Relaxed structures from a DFT study of Al on Si's site at the C core of the basal 90° Shockley partial in SiC (P63mc)

They can include metastable forms and reference structures, such as a clean host or a free molecule. Learned potentials proposed many of the starting structures, and made any amorphous part.

The defect in the dipole's cell (AlC448Si447, charge -1), relaxed in r2SCAN:
896
Lattice="19.5527 -20.1928 -1.5565 17.7566 20.1928 1.5522 0 0 12.3107" pbc="T T T"
Si 8.963 -2.394 -0.167
C 8.885 -5.51 -0.061
C 17.579 -17.965 -0.014
Si 19.371 -17.342 -0.009
C 19.455 -15.449 -0.01
Si 15.94 -14.795 -0.011
Si 21.245 -14.824 -0.011
C 15.97 -12.905 -0.011
C 21.283 -12.921 -0.013
Si 14.206 -12.274 -0.012
Si 19.513 -12.288 -0.012
Si 24.854 -12.31 -0.02
C 14.204 -10.402 -0.013
C 19.52 -10.396 -0.012
C 24.865 -10.397 -0.014
Si 12.429 -9.79 -0.014
Si 17.742 -9.765 -0.011
Si 23.084 -9.755 -0.012
Si 28.433 -9.759 -0.016
C 12.411 -7.918 -0.019
C 17.721 -7.874 -0.01
C 23.076 -7.844 -0.01
C 28.442 -7.829 -0.009
Si 8.882 -7.355 -0.034
Si 14.169 -7.279 -0.013
Si 19.489 -7.24 -0.01
Si 24.858 -7.197 -0.009
Si 30.235 -7.204 -0.017
C 14.128 -5.404 -0.011
C 19.437 -5.351 -0.008
C 24.829 -5.285 -0.004
C 30.261 -5.287 -0.021
Si 10.641 -4.89 -0.018
Si 5.409 -4.813 -0.02
Si 15.871 -4.745 -0.009
Si 21.201 -4.706 -0.009
Si 32.082 -4.688 -0.011
Si 26.619 -4.618 0.031
C 10.641 -3.069 -0.003
C 5.488 -2.928 -0.017
C 15.771 -2.856 -0.002
C 21.088 -2.811 -0.011
C 32.164 -2.783 -0.016
Si 3.791 -2.238 0.012
Si 13.98 -2.248 -0.004
Si 19.266 -2.197 -0.006
Si 24.641 -2.116 0.011
Si 30.376 -2.107 -0.029
C 13.779 -0.363 0.019
C 19.063 -0.312 -0.001
C 36.011 -0.303 -0.005
C 26.565 -2.683 0.091
C 4.052 -0.346 0.072
Si 5.934 0.242 0.122
Si 11.97 0.222 0.069
Si 27.17 0.537 0.371
Si 9.396 0.198 1.218
C 8.062 -3.038 1.374
Si 25.079 0.534 1.403
C 8.965 2.097 1.419
C 20.231 -17.98 1.534
C 22.119 -15.466 1.53
C 16.807 -15.432 1.527
Si 23.921 -14.852 1.522
Si 18.585 -14.808 1.527
C 13.326 -12.884 1.528
C 18.623 -12.912 1.527
C 23.953 -12.938 1.521
Si 16.857 -12.281 1.526
Si 22.179 -12.295 1.525
C 11.549 -10.413 1.526
C 16.859 -10.398 1.526
C 22.191 -10.394 1.527
C 27.54 -10.406 1.522
Si 9.772 -9.809 1.524
Si 15.083 -9.775 1.526
Si 20.408 -9.761 1.528
Si 25.761 -9.754 1.525
C 9.764 -7.946 1.512
C 15.062 -7.893 1.524
C 20.391 -7.862 1.529
C 25.762 -7.83 1.529
Si 11.529 -7.325 1.526
Si 16.823 -7.254 1.528
Si 22.167 -7.225 1.529
Si 27.549 -7.187 1.534
C 6.253 -5.461 1.518
C 11.508 -5.469 1.53
C 16.772 -5.371 1.53
C 22.119 -5.331 1.531
C 27.557 -5.266 1.546
Si 8.028 -4.882 1.461
Si 13.239 -4.783 1.527
Si 18.524 -4.725 1.53
Si 23.892 -4.675 1.533
Si 29.385 -4.655 1.532
C 2.887 -2.872 1.543
C 13.164 -2.895 1.539
C 18.412 -2.833 1.532
C 23.777 -2.781 1.535
C 29.456 -2.758 1.533
Si 6.369 -2.361 1.53
Si 11.388 -2.307 1.523
Si 16.606 -2.215 1.538
Si 21.938 -2.175 1.532
Si 33.118 -2.173 1.527
C 21.696 -0.293 1.53
C 33.361 -0.28 1.501
Si 19.895 0.328 1.54
Si 35.163 0.337 1.524
Si 29.927 0.395 1.524
C 14.382 2.18 1.548
C 19.726 2.221 1.54
Si 5.184 2.795 1.545
Si 10.753 2.756 1.512
Si 16.151 2.82 1.543
Si 21.468 2.864 1.539
Si 31.859 2.894 1.544
C 5.248 4.698 1.536
C 10.686 4.664 1.531
C 16.067 4.713 1.541
C 21.397 4.749 1.544
C 31.921 4.779 1.543
Si 7.058 5.308 1.508
Si 12.468 5.314 1.536
Si 17.836 5.354 1.541
Si 28.426 5.457 1.548
C 7.077 7.232 1.527
C 12.443 7.229 1.54
C 17.798 7.251 1.542
C 23.119 7.281 1.547
C 28.426 7.321 1.542
Si 10.654 7.856 1.538
Si 16.012 7.869 1.542
Si 21.341 7.886 1.544
Si 26.651 7.915 1.548
C 10.658 9.777 1.542
C 16.007 9.766 1.543
C 21.329 9.764 1.542
C 26.644 9.774 1.538
Si 14.23 10.403 1.543
Si 19.558 10.395 1.543
Si 24.867 10.382 1.54
C 24.864 12.247 1.536
C 14.252 12.311 1.547
C 19.572 12.286 1.545
Si 16.041 12.93 1.547
Si 21.348 12.898 1.542
C 16.096 14.825 1.549
C 21.389 14.779 1.544
Si 17.893 15.45 1.55
Si 27.662 -2.093 1.607
C 11.149 -0.417 1.606
C 1.343 -0.317 1.552
C 16.392 -0.33 1.555
Si 3.152 0.302 1.568
Si 14.563 0.285 1.575
C 3.352 2.194 1.552
C 30.084 2.288 1.558
C 24.911 2.386 1.551
Si 26.662 2.99 1.602
C 26.665 4.845 1.573
Si 23.146 5.403 1.551
C 18.005 17.346 1.556
Si 16.257 17.995 1.552
C 28.157 -0.239 1.737
C 6.738 -0.525 1.759
C 8.264 -0.529 2.479
Si 8.805 -2.359 2.911
Si 8.883 -7.342 3.047
C 8.877 -5.485 3.022
Si 10.617 -4.832 3.049
Si 24.683 -2.12 3.044
C 24.413 -0.237 3
C 30.821 -0.249 3.015
Si 22.556 0.36 3.048
Si 7.945 2.72 2.973
C 7.953 4.645 3.027
C 17.575 -17.964 3.066
Si 19.367 -17.341 3.07
C 19.452 -15.448 3.067
Si 15.95 -14.782 3.067
Si 21.242 -14.823 3.066
C 15.977 -12.898 3.067
C 21.282 -12.92 3.064
Si 14.209 -12.277 3.068
Si 19.511 -12.287 3.066
Si 24.856 -12.311 3.058
C 14.207 -10.405 3.066
C 19.52 -10.396 3.067
C 24.866 -10.398 3.063
Si 12.432 -9.795 3.064
Si 17.741 -9.766 3.066
Si 23.084 -9.756 3.065
Si 28.433 -9.759 3.064
C 12.418 -7.93 3.059
C 17.719 -7.874 3.067
C 23.076 -7.845 3.067
C 28.442 -7.828 3.074
Si 14.172 -7.281 3.062
Si 19.488 -7.241 3.068
Si 24.858 -7.199 3.068
Si 30.235 -7.205 3.075
C 14.132 -5.407 3.062
C 19.434 -5.352 3.069
C 24.832 -5.289 3.069
C 30.263 -5.287 3.084
Si 5.409 -4.819 3.067
Si 15.871 -4.744 3.069
Si 21.198 -4.708 3.069
Si 32.089 -4.696 3.074
Si 26.622 -4.62 3.075
C 5.492 -2.942 3.076
C 10.571 -2.941 3.055
C 15.769 -2.853 3.075
C 21.08 -2.816 3.069
C 32.183 -2.801 3.079
C 26.573 -2.688 3.078
Si 3.784 -2.248 3.082
Si 13.975 -2.244 3.083
Si 19.261 -2.198 3.072
Si 30.414 -2.111 3.07
C 13.7 -0.364 3.136
C 3.969 -0.35 3.111
C 19.048 -0.315 3.07
C 36.001 -0.302 3.076
Si 5.765 0.239 3.148
Si 0.505 0.321 3.094
Si 17.244 0.311 3.082
Si 32.564 0.361 3.052
C 6.067 2.131 3.068
C 11.662 2.124 3.086
C 17.071 2.205 3.08
C 22.355 2.246 3.08
C 32.711 2.255 3.077
C 27.527 2.376 3.148
Si 2.489 2.83 3.094
Si 13.451 2.78 3.088
Si 18.823 2.842 3.077
Si 24.071 2.929 3.1
Si 34.486 2.871 3.077
Si 29.277 2.998 3.093
C 13.377 4.683 3.079
C 18.741 4.731 3.08
C 24.031 4.8 3.1
C 29.3 4.85 3.083
Si 9.76 5.28 3.064
Si 15.155 5.334 3.081
Si 20.499 5.373 3.082
Si 25.783 5.444 3.107
Si 31.071 5.436 3.082
C 9.758 7.212 3.074
C 15.122 7.24 3.081
C 20.463 7.262 3.082
C 25.77 7.309 3.091
Si 7.978 7.864 3.069
Si 13.332 7.86 3.081
Si 18.682 7.877 3.081
Si 23.994 7.902 3.086
Si 29.31 7.918 3.082
C 13.332 9.769 3.082
C 18.672 9.765 3.082
C 23.983 9.768 3.08
Si 11.554 10.421 3.081
Si 16.899 10.399 3.082
Si 22.211 10.389 3.081
C 11.569 12.346 3.085
C 16.919 12.298 3.084
C 22.216 12.268 3.081
Si 18.7 12.918 3.084
Si 23.99 12.866 3.074
Si 13.367 12.952 3.084
C 18.753 14.808 3.087
C 13.412 14.853 3.085
Si 20.54 15.427 3.085
Si 15.223 15.468 3.087
C 15.329 17.366 3.089
Si 18.912 17.979 3.095
Si 11.815 0.22 3.19
Si 27.876 0.564 3.443
Si 8.335 0.212 4.289
C 8.053 -3.012 4.499
Si 29.97 0.54 4.472
C 8.793 2.083 4.503
C 20.23 -17.978 4.608
Si 22.039 -17.359 4.611
C 22.119 -15.464 4.604
C 16.805 -15.435 4.606
Si 18.584 -14.809 4.607
Si 23.921 -14.85 4.597
C 13.323 -12.89 4.607
C 18.623 -12.913 4.606
C 23.953 -12.937 4.597
Si 16.857 -12.28 4.607
Si 22.179 -12.295 4.602
C 11.55 -10.413 4.603
C 16.859 -10.398 4.606
C 22.191 -10.394 4.604
C 27.538 -10.406 4.599
Si 9.773 -9.809 4.599
Si 15.084 -9.773 4.605
Si 20.409 -9.76 4.605
Si 25.76 -9.753 4.603
C 9.766 -7.949 4.585
C 15.062 -7.891 4.603
C 20.393 -7.86 4.606
C 25.761 -7.828 4.607
Si 11.529 -7.323 4.589
Si 16.822 -7.254 4.605
Si 22.169 -7.222 4.606
Si 27.544 -7.178 4.613
C 6.256 -5.465 4.599
C 11.508 -5.463 4.58
C 16.771 -5.371 4.607
C 22.126 -5.325 4.607
C 27.535 -5.242 4.625
Si 8.021 -4.87 4.558
Si 13.246 -4.795 4.603
Si 18.524 -4.725 4.608
Si 23.903 -4.668 4.606
Si 29.339 -4.604 4.609
C 2.89 -2.866 4.623
C 13.181 -2.918 4.61
C 18.412 -2.834 4.611
C 23.811 -2.766 4.598
C 29.338 -2.629 4.605
Si 11.412 -2.361 4.624
Si 6.376 -2.3 4.612
Si 16.608 -2.215 4.615
Si 21.95 -2.172 4.601
Si 33.129 -2.174 4.609
C 1.358 -0.317 4.642
C 16.409 -0.331 4.62
C 21.697 -0.293 4.577
C 33.361 -0.282 4.607
Si 14.593 0.286 4.64
Si 19.894 0.328 4.599
Si 35.16 0.337 4.618
Si 25.119 0.386 4.599
C 3.367 2.189 4.636
C 14.398 2.181 4.62
C 19.721 2.22 4.615
C 24.959 2.284 4.632
C 30.142 2.39 4.621
Si 10.686 2.683 4.602
Si 5.205 2.781 4.629
Si 16.159 2.823 4.62
Si 21.461 2.864 4.616
Si 31.892 2.936 4.618
C 10.653 4.624 4.609
C 5.255 4.688 4.616
C 16.072 4.715 4.618
C 21.394 4.75 4.62
C 26.663 4.832 4.649
C 31.941 4.808 4.619
Si 7.065 5.294 4.589
Si 12.452 5.295 4.616
Si 17.839 5.355 4.619
Si 23.14 5.415 4.627
Si 28.426 5.447 4.631
C 7.079 7.225 4.604
C 12.435 7.219 4.617
C 17.8 7.252 4.62
C 23.115 7.289 4.624
C 28.426 7.314 4.623
Si 10.652 7.857 4.613
Si 16.013 7.87 4.62
Si 21.339 7.889 4.622
Si 26.651 7.913 4.626
C 10.658 9.777 4.618
C 16.008 9.766 4.62
C 21.327 9.766 4.62
C 26.643 9.772 4.616
Si 14.23 10.405 4.62
Si 19.557 10.396 4.621
Si 24.868 10.383 4.618
C 14.252 12.314 4.623
C 19.571 12.286 4.622
C 24.866 12.252 4.613
Si 16.041 12.931 4.623
Si 21.346 12.897 4.621
C 16.096 14.826 4.626
C 21.387 14.777 4.623
Si 17.893 15.451 4.627
C 18.003 17.349 4.633
Si 16.254 17.995 4.63
Si 27.38 -2.064 4.673
C 6.587 -0.404 4.691
Si 3.18 0.298 4.669
Si 26.669 2.972 4.675
C 11.021 -0.532 4.817
C 26.895 -0.233 4.799
C 9.477 -0.56 5.49
Si 8.98 -2.385 5.967
C 17.579 -17.965 6.142
Si 19.371 -17.342 6.147
C 19.455 -15.449 6.145
Si 15.939 -14.795 6.144
Si 21.245 -14.824 6.144
C 15.97 -12.905 6.144
C 21.284 -12.921 6.142
Si 14.206 -12.274 6.144
Si 19.513 -12.288 6.144
Si 24.854 -12.31 6.136
C 14.205 -10.402 6.143
C 19.521 -10.396 6.144
C 24.865 -10.397 6.141
Si 12.429 -9.79 6.142
Si 17.742 -9.765 6.144
Si 23.084 -9.755 6.143
Si 28.433 -9.759 6.139
C 12.411 -7.918 6.136
C 17.721 -7.874 6.144
C 23.076 -7.844 6.145
C 28.442 -7.829 6.146
Si 8.883 -7.354 6.121
Si 14.17 -7.28 6.143
Si 19.489 -7.24 6.145
Si 24.857 -7.197 6.146
Si 30.235 -7.204 6.138
C 8.889 -5.508 6.093
C 14.129 -5.406 6.145
C 19.437 -5.351 6.146
C 30.261 -5.287 6.134
Si 10.645 -4.887 6.134
Si 5.41 -4.812 6.136
Si 15.872 -4.746 6.148
Si 21.201 -4.706 6.145
Si 32.082 -4.689 6.144
C 10.653 -3.065 6.141
C 5.489 -2.927 6.14
C 21.088 -2.811 6.142
C 32.164 -2.783 6.139
Si 19.266 -2.197 6.148
Si 30.376 -2.107 6.127
C 19.064 -0.312 6.147
C 24.235 -0.261 6.103
C 30.643 -0.216 6.079
Si 22.49 0.35 6.128
Si 32.497 0.371 6.125
C 11.687 2.124 6.14
Si 7.959 2.72 6.095
C 7.957 4.648 6.125
Si 9.759 5.29 6.143
C 9.757 7.22 6.149
Si 7.978 7.865 6.146
C 24.829 -5.285 6.152
Si 26.619 -4.618 6.186
C 15.775 -2.858 6.154
C 26.565 -2.683 6.246
Si 13.985 -2.25 6.16
Si 3.791 -2.238 6.168
Si 24.641 -2.116 6.167
C 13.789 -0.366 6.179
C 4.053 -0.346 6.228
C 36.011 -0.303 6.15
Si 11.982 0.219 6.225
Si 0.5 0.323 6.168
Si 17.247 0.31 6.162
C 6.099 2.141 6.185
C 17.069 2.204 6.16
C 22.346 2.245 6.151
C 32.699 2.257 6.155
C 27.515 2.353 6.227
Si 13.462 2.788 6.155
Si 18.823 2.84 6.157
Si 24.065 2.933 6.154
Si 29.269 2.946 6.176
Si 34.482 2.868 6.158
C 13.382 4.69 6.154
C 18.742 4.729 6.158
C 24.028 4.802 6.159
C 29.294 4.819 6.169
Si 15.158 5.337 6.156
Si 20.5 5.372 6.16
Si 25.782 5.442 6.181
Si 31.064 5.425 6.16
C 15.124 7.242 6.157
C 20.464 7.261 6.16
C 25.769 7.308 6.167
Si 13.334 7.86 6.155
Si 18.683 7.877 6.16
Si 23.994 7.902 6.163
Si 29.31 7.92 6.16
C 13.334 9.768 6.157
C 18.672 9.765 6.16
C 23.983 9.768 6.158
Si 11.556 10.416 6.158
Si 16.898 10.399 6.16
Si 22.211 10.389 6.159
C 11.575 12.335 6.162
C 16.919 12.299 6.162
C 22.216 12.268 6.158
Si 13.37 12.949 6.164
Si 18.7 12.919 6.162
Si 23.991 12.864 6.154
C 13.418 14.849 6.167
C 18.753 14.809 6.165
Si 20.54 15.43 6.164
Si 15.226 15.466 6.166
C 15.335 17.365 6.17
Si 18.914 17.98 6.176
Si 5.935 0.243 6.283
Si 27.17 0.537 6.526
Si 9.424 0.192 7.353
C 8.073 -3.027 7.519
Si 8.032 -4.875 7.614
Si 25.079 0.534 7.559
C 8.971 2.095 7.568
C 20.231 -17.98 7.689
C 22.12 -15.465 7.685
C 16.807 -15.432 7.682
Si 23.922 -14.852 7.677
Si 18.585 -14.808 7.683
C 13.326 -12.883 7.683
C 18.623 -12.912 7.682
C 23.954 -12.938 7.677
Si 16.857 -12.28 7.682
Si 22.179 -12.295 7.681
C 11.549 -10.412 7.682
C 16.86 -10.398 7.682
C 22.191 -10.394 7.682
C 27.539 -10.405 7.678
Si 9.773 -9.807 7.679
Si 15.083 -9.775 7.682
Si 20.408 -9.761 7.683
Si 25.76 -9.753 7.68
C 9.765 -7.945 7.667
C 15.062 -7.893 7.681
C 20.391 -7.862 7.684
C 25.762 -7.83 7.684
Si 11.529 -7.322 7.681
Si 16.823 -7.256 7.683
Si 22.166 -7.225 7.684
Si 27.549 -7.187 7.69
C 6.257 -5.457 7.672
C 11.508 -5.466 7.684
C 16.774 -5.374 7.685
C 22.119 -5.331 7.686
C 27.557 -5.266 7.702
Si 13.24 -4.779 7.684
Si 18.526 -4.726 7.685
Si 23.891 -4.675 7.688
Si 29.385 -4.655 7.688
C 2.888 -2.871 7.698
C 13.168 -2.897 7.696
C 18.417 -2.834 7.687
C 23.776 -2.781 7.69
C 29.455 -2.758 7.688
Si 6.377 -2.357 7.684
Si 11.393 -2.292 7.676
Si 16.611 -2.216 7.696
Si 21.938 -2.175 7.687
Si 33.118 -2.173 7.683
C 11.136 -0.446 7.691
C 1.343 -0.317 7.707
C 16.41 -0.331 7.702
C 21.695 -0.293 7.684
C 33.361 -0.28 7.656
Si 3.153 0.302 7.724
Si 14.578 0.275 7.744
Si 19.894 0.327 7.693
Si 35.162 0.336 7.68
Si 29.927 0.394 7.68
C 3.353 2.195 7.707
C 14.381 2.178 7.704
C 19.725 2.22 7.696
C 30.084 2.288 7.714
C 24.911 2.385 7.706
Si 5.185 2.796 7.701
Si 10.759 2.77 7.68
Si 16.147 2.818 7.7
Si 21.467 2.864 7.694
Si 31.858 2.894 7.699
C 5.249 4.698 7.691
C 10.682 4.68 7.676
C 16.069 4.714 7.696
C 21.396 4.749 7.7
C 26.665 4.845 7.729
C 31.921 4.779 7.698
Si 7.06 5.306 7.665
Si 12.468 5.319 7.694
Si 17.836 5.354 7.697
Si 23.146 5.403 7.706
Si 28.426 5.457 7.703
C 7.078 7.232 7.682
C 12.444 7.234 7.694
C 17.799 7.251 7.698
C 23.119 7.281 7.702
C 28.426 7.321 7.698
Si 10.654 7.856 7.691
Si 16.013 7.871 7.697
Si 21.341 7.886 7.699
Si 26.651 7.915 7.703
C 10.658 9.777 7.696
C 16.008 9.767 7.698
C 21.329 9.764 7.698
C 26.644 9.774 7.694
Si 14.23 10.403 7.698
Si 19.558 10.396 7.699
Si 24.867 10.382 7.696
C 24.865 12.248 7.691
C 14.252 12.311 7.702
C 19.572 12.287 7.7
Si 16.041 12.93 7.702
Si 21.348 12.898 7.698
C 16.096 14.825 7.705
C 21.389 14.78 7.699
Si 17.893 15.45 7.705
C 18.004 17.346 7.712
Si 16.257 17.995 7.708
Si 27.662 -2.093 7.763
Si 26.662 2.99 7.757
C 6.745 -0.523 7.917
C 28.157 -0.239 7.893
C 8.28 -0.525 8.63
Si 8.814 -2.354 9.063
Si 7.95 2.712 9.126
C 17.575 -17.964 9.221
Si 19.368 -17.341 9.225
C 19.452 -15.448 9.223
Si 15.95 -14.782 9.222
Si 21.242 -14.823 9.222
C 15.977 -12.898 9.222
C 21.282 -12.92 9.22
Si 14.208 -12.276 9.223
Si 19.511 -12.287 9.221
Si 24.856 -12.312 9.213
C 14.207 -10.405 9.222
C 19.52 -10.396 9.222
C 24.867 -10.398 9.219
Si 12.432 -9.794 9.22
Si 17.741 -9.766 9.222
Si 23.085 -9.756 9.221
Si 28.433 -9.758 9.219
C 12.418 -7.928 9.215
C 17.719 -7.875 9.222
C 23.076 -7.845 9.223
C 28.442 -7.828 9.229
Si 8.883 -7.339 9.201
Si 14.172 -7.279 9.218
Si 19.488 -7.241 9.223
Si 24.858 -7.199 9.223
Si 30.235 -7.204 9.231
C 8.878 -5.481 9.176
C 14.132 -5.406 9.219
C 19.435 -5.353 9.225
C 24.832 -5.288 9.224
C 30.263 -5.287 9.239
Si 5.411 -4.818 9.221
Si 10.619 -4.824 9.204
Si 15.875 -4.747 9.225
Si 21.198 -4.708 9.225
Si 32.089 -4.696 9.23
Si 26.622 -4.62 9.231
C 5.495 -2.941 9.229
C 10.576 -2.937 9.21
C 15.781 -2.865 9.231
C 21.082 -2.816 9.225
C 32.183 -2.801 9.234
C 26.573 -2.688 9.234
Si 3.787 -2.248 9.237
Si 13.991 -2.238 9.238
Si 19.263 -2.199 9.228
Si 24.682 -2.12 9.199
Si 30.414 -2.111 9.225
C 19.051 -0.316 9.226
C 36.001 -0.302 9.231
C 24.412 -0.237 9.156
C 30.821 -0.249 9.17
Si 0.505 0.321 9.249
Si 17.247 0.308 9.238
Si 22.554 0.359 9.203
Si 32.564 0.361 9.207
C 6.068 2.132 9.223
C 11.652 2.214 9.232
C 17.07 2.204 9.235
C 22.355 2.246 9.236
C 32.711 2.255 9.232
Si 2.489 2.83 9.249
Si 13.433 2.788 9.24
Si 18.821 2.842 9.233
Si 34.486 2.871 9.232
Si 29.277 2.998 9.248
C 7.955 4.642 9.182
C 13.386 4.698 9.233
C 18.741 4.73 9.235
C 29.3 4.85 9.238
Si 9.762 5.283 9.219
Si 15.157 5.34 9.236
Si 20.499 5.372 9.237
Si 31.07 5.436 9.237
C 9.757 7.216 9.229
C 15.125 7.246 9.236
C 20.463 7.262 9.238
C 25.77 7.309 9.246
Si 7.979 7.865 9.225
Si 13.334 7.862 9.236
Si 18.683 7.877 9.236
Si 23.994 7.903 9.241
Si 29.31 7.919 9.237
C 13.333 9.771 9.238
C 18.672 9.765 9.237
C 23.983 9.768 9.235
Si 11.554 10.421 9.236
Si 16.899 10.399 9.238
Si 22.211 10.39 9.236
C 11.569 12.346 9.24
C 16.919 12.298 9.24
C 22.217 12.269 9.236
Si 18.7 12.918 9.24
Si 23.991 12.869 9.23
Si 13.367 12.952 9.239
C 18.754 14.808 9.243
C 13.412 14.853 9.241
Si 20.54 15.427 9.241
Si 15.223 15.468 9.243
C 15.329 17.366 9.244
C 13.785 -0.393 9.283
C 3.971 -0.35 9.266
Si 5.769 0.24 9.304
C 27.527 2.376 9.304
Si 24.07 2.929 9.256
C 24.031 4.8 9.256
Si 25.782 5.444 9.262
Si 18.912 17.979 9.251
Al 11.815 0.226 9.368
Si 27.876 0.564 9.599
Si 8.35 0.206 10.463
Si 29.97 0.54 10.628
C 9.765 -7.948 10.74
Si 11.528 -7.32 10.744
C 11.505 -5.46 10.737
Si 8.022 -4.867 10.712
C 8.056 -3.008 10.655
C 21.696 -0.293 10.734
C 8.798 2.08 10.662
Si 10.693 2.695 10.74
Si 7.067 5.293 10.743
C 20.23 -17.978 10.763
Si 22.039 -17.36 10.766
C 22.119 -15.464 10.759
C 16.805 -15.435 10.761
Si 18.584 -14.809 10.762
Si 23.921 -14.85 10.752
C 13.323 -12.89 10.762
C 18.623 -12.913 10.761
C 23.953 -12.937 10.752
Si 16.857 -12.28 10.762
Si 22.179 -12.295 10.758
C 11.55 -10.412 10.758
C 16.859 -10.398 10.762
C 22.191 -10.394 10.76
C 27.538 -10.406 10.755
Si 9.773 -9.809 10.754
Si 15.083 -9.773 10.76
Si 20.409 -9.76 10.761
Si 25.76 -9.753 10.758
C 15.062 -7.891 10.759
C 20.393 -7.86 10.762
C 25.76 -7.828 10.763
Si 16.823 -7.255 10.762
Si 22.169 -7.222 10.762
Si 27.544 -7.178 10.768
C 6.257 -5.464 10.754
C 16.773 -5.374 10.765
C 22.126 -5.325 10.763
C 27.535 -5.242 10.781
Si 13.243 -4.788 10.757
Si 18.525 -4.726 10.764
Si 23.903 -4.668 10.762
Si 29.339 -4.604 10.764
C 2.89 -2.866 10.777
C 13.173 -2.912 10.765
C 18.415 -2.835 10.768
C 23.811 -2.766 10.754
C 29.338 -2.629 10.761
Si 6.378 -2.298 10.765
Si 11.398 -2.345 10.791
Si 16.612 -2.215 10.769
Si 21.949 -2.173 10.757
Si 33.129 -2.174 10.765
Si 27.38 -2.064 10.829
C 6.589 -0.403 10.843
C 1.359 -0.317 10.797
C 16.423 -0.331 10.785
C 33.361 -0.282 10.762
Si 3.181 0.297 10.823
Si 14.601 0.278 10.779
Si 19.892 0.327 10.756
Si 35.16 0.337 10.773
Si 25.119 0.386 10.755
C 3.367 2.189 10.791
C 14.395 2.18 10.773
C 19.72 2.22 10.77
C 24.959 2.284 10.787
C 30.142 2.39 10.777
Si 5.206 2.781 10.783
Si 16.154 2.821 10.772
Si 21.461 2.864 10.772
Si 31.892 2.937 10.773
Si 26.669 2.972 10.831
C 10.649 4.639 10.772
C 5.256 4.688 10.771
C 16.073 4.716 10.773
C 21.394 4.75 10.776
C 26.663 4.832 10.804
C 31.941 4.808 10.774
Si 12.451 5.298 10.768
Si 17.838 5.355 10.774
Si 23.14 5.415 10.782
Si 28.426 5.447 10.787
C 7.08 7.224 10.76
C 12.436 7.223 10.773
C 17.8 7.252 10.775
C 23.115 7.289 10.779
C 28.426 7.314 10.779
Si 10.652 7.857 10.77
Si 16.014 7.871 10.775
Si 21.339 7.889 10.777
Si 26.651 7.914 10.782
C 10.658 9.777 10.774
C 16.008 9.768 10.776
C 21.327 9.766 10.775
C 26.643 9.772 10.771
Si 14.23 10.406 10.776
Si 19.557 10.396 10.776
Si 24.869 10.384 10.773
C 14.252 12.314 10.778
C 19.571 12.286 10.778
C 24.867 12.253 10.768
Si 16.041 12.931 10.779
Si 21.347 12.898 10.776
C 16.096 14.826 10.781
C 21.389 14.778 10.778
Si 17.893 15.451 10.782
C 18.004 17.349 10.788
Si 16.254 17.995 10.785
C 26.895 -0.233 10.954
C 10.956 -0.552 11.061
C 9.452 -0.569 11.718
C 30.643 -0.216 12.235
Si 7.959 2.72 12.246
C 24.235 -0.261 12.259
Si 0.5 0.323 12.323
Si 17.245 0.311 12.321
Si 22.49 0.35 12.284
Si 32.497 0.371 12.28
C 6.099 2.14 12.34
C 11.687 2.126 12.297
C 17.068 2.205 12.316
C 22.346 2.245 12.306
C 32.699 2.257 12.311
Si 13.461 2.789 12.302
Si 18.822 2.84 12.312
Si 24.065 2.933 12.309
Si 29.269 2.947 12.331
Si 34.482 2.868 12.314
C 7.957 4.647 12.282
C 13.382 4.69 12.308
C 18.741 4.729 12.314
C 24.028 4.802 12.314
C 29.294 4.819 12.324
Si 9.759 5.289 12.3
Si 15.158 5.337 12.309
Si 20.5 5.372 12.315
Si 25.782 5.442 12.336
Si 31.064 5.425 12.315
C 9.757 7.219 12.309
C 15.124 7.242 12.312
C 20.464 7.261 12.316
C 25.769 7.308 12.323
Si 7.978 7.865 12.302
Si 13.334 7.86 12.31
Si 18.683 7.877 12.315
Si 23.993 7.902 12.318
Si 29.31 7.92 12.315
C 13.334 9.768 12.313
C 18.672 9.765 12.315
C 23.983 9.768 12.312
Si 11.556 10.416 12.314
Si 16.899 10.399 12.316
Si 22.211 10.389 12.314
C 11.575 12.335 12.318
C 16.919 12.299 12.318
C 22.217 12.268 12.314
Si 13.37 12.949 12.319
Si 18.7 12.919 12.317
Si 23.992 12.865 12.309
C 13.418 14.849 12.323
C 18.754 14.809 12.32
Si 20.541 15.43 12.319
Si 15.226 15.466 12.322
C 15.335 17.365 12.325
Si 18.914 17.98 12.331
C 27.516 2.353 12.382
